Relaxed point defects in LuBO3 (C2/c)

Each is one defect in a periodic cell, named by the atoms that it adds and removes. Nearby atoms may have rearranged, and its site needn't be the most stable one. Unless it was free, the lattice is the bulk crystal's, which may come from another functional.

One Lu vacancy (B24Lu23O72, net moment 1 μB), relaxed in r2SCAN:
119
Lattice="-3.6601 6.447 8.7125 7.3203 0 -17.425 -7.4863 0 -8.7294" pbc="T T T"
O -1.029 0.895 -24.044
B 0.255 0.227 -23.868
O 0.853 0.566 -22.649
Lu -1.071 1.675 -21.799
O -1.687 1.25 -19.662
O -2.903 2.786 -18.382
O 0.7 2.61 -18.329
Lu -2.829 4.735 -17.549
Lu -1.03 1.553 -17.438
Lu 2.692 1.559 -17.438
O -2.82 0.605 -16.573
O 0.829 0.392 -16.512
O 4.417 0.611 -16.466
O -1.168 3.792 -16.476
O -3.478 5.237 -15.359
B -3.4 0.251 -15.297
B 0.845 1.098 -15.266
O 2.065 1.979 -15.276
B 2.182 3.481 -15.312
O 0.818 4.1 -15.265
B -4.718 4.347 -15.289
B 5.064 0.259 -15.244
O -0.39 1.955 -15.245
B -0.532 3.45 -15.237
O -2.749 0.592 -14.054
O 2.819 3.851 -14.071
O 0.872 0.389 -14.014
O 4.504 0.626 -13.963
O -4.665 3.658 -14.028
O -1.126 3.796 -13.958
Lu -1.043 1.551 -13.1
Lu 2.724 1.634 -13.102
Lu -2.881 4.766 -13.067
Lu 0.862 4.861 -13.088
Lu -4.7 1.64 -13.029
O 1.004 2.66 -12.235
O 4.536 2.818 -12.151
O -4.634 5.838 -12.228
O -0.945 6.055 -12.16
O -2.987 2.607 -12.097
O -0.949 2.333 -10.986
B 0.395 2.977 -10.958
O -2.191 4.493 -10.958
O -5.368 1.217 -10.93
O 3.338 1.242 -10.89
B -6.525 2.093 -10.852
B 4.562 2.096 -10.906
B -2.327 2.974 -10.854
O 0.261 4.469 -10.923
B -0.962 5.336 -10.918
O -6.566 5.573 -10.901
B -5.203 6.203 -10.95
O 1.002 2.624 -9.702
O -6.718 2.857 -9.682
O -4.552 5.865 -9.727
O -0.953 6.026 -9.66
O -2.794 2.703 -9.558
O 2.667 5.883 -9.551
Lu -0.995 1.599 -8.811
Lu -6.575 4.753 -8.766
Lu -2.865 4.817 -8.79
Lu 2.689 1.64 -8.7
Lu 0.891 4.838 -8.722
O 0.749 0.624 -7.763
O 2.724 3.629 -7.789
O -0.847 3.841 -7.79
O -2.55 0.269 -7.74
O -6.26 0.698 -7.681
O -4.794 4.164 -7.686
O -5.143 1.368 -7.434
B -2.465 0.87 -6.564
O -7.202 5.204 -6.566
B 1.366 0.274 -6.507
O 2.729 0.897 -6.513
O -1.583 1.976 -6.529
B -1.427 3.484 -6.548
B -4.229 3.917 -6.515
O -2.825 4.11 -6.496
O 1.547 5.218 -6.519
O -2.969 0.49 -5.361
O -8.415 3.639 -5.31
O -4.796 3.671 -5.295
O -0.82 3.83 -5.3
O 0.751 0.613 -5.242
Lu -6.587 4.844 -4.365
Lu -4.723 1.561 -4.327
Lu -0.877 1.702 -4.286
Lu 0.927 4.803 -4.339
Lu -2.719 4.885 -4.312
O -2.722 2.621 -3.506
O -8.295 5.861 -3.528
O -4.665 5.973 -3.507
O -6.661 2.635 -3.423
O 0.925 2.823 -3.42
O -1.041 5.838 -3.41
O -0.329 1.236 -2.187
O -4.676 2.326 -2.213
B -6.035 2.974 -2.168
B -3.313 2.961 -2.229
O -3.424 4.448 -2.208
O -5.882 4.463 -2.183
B -4.652 5.317 -2.222
B -8.888 6.211 -2.207
B -0.438 6.205 -2.15
O -8.308 5.629 -1.051
O -2.704 2.589 -0.988
O -4.606 6.063 -1.015
O -1.054 5.853 -0.894
Lu -0.988 1.726 -0.079
Lu -6.606 4.861 -0.054
Lu -2.834 4.895 0.003
O -4.555 3.81 0.834
O -0.989 3.657 0.926
B -0.951 4.359 2.171
O -2.171 5.225 2.195
Lu -2.808 4.816 4.347
O -4.802 5.868 5.307
O -2.797 5.555 6.474
B -4.124 6.208 6.547
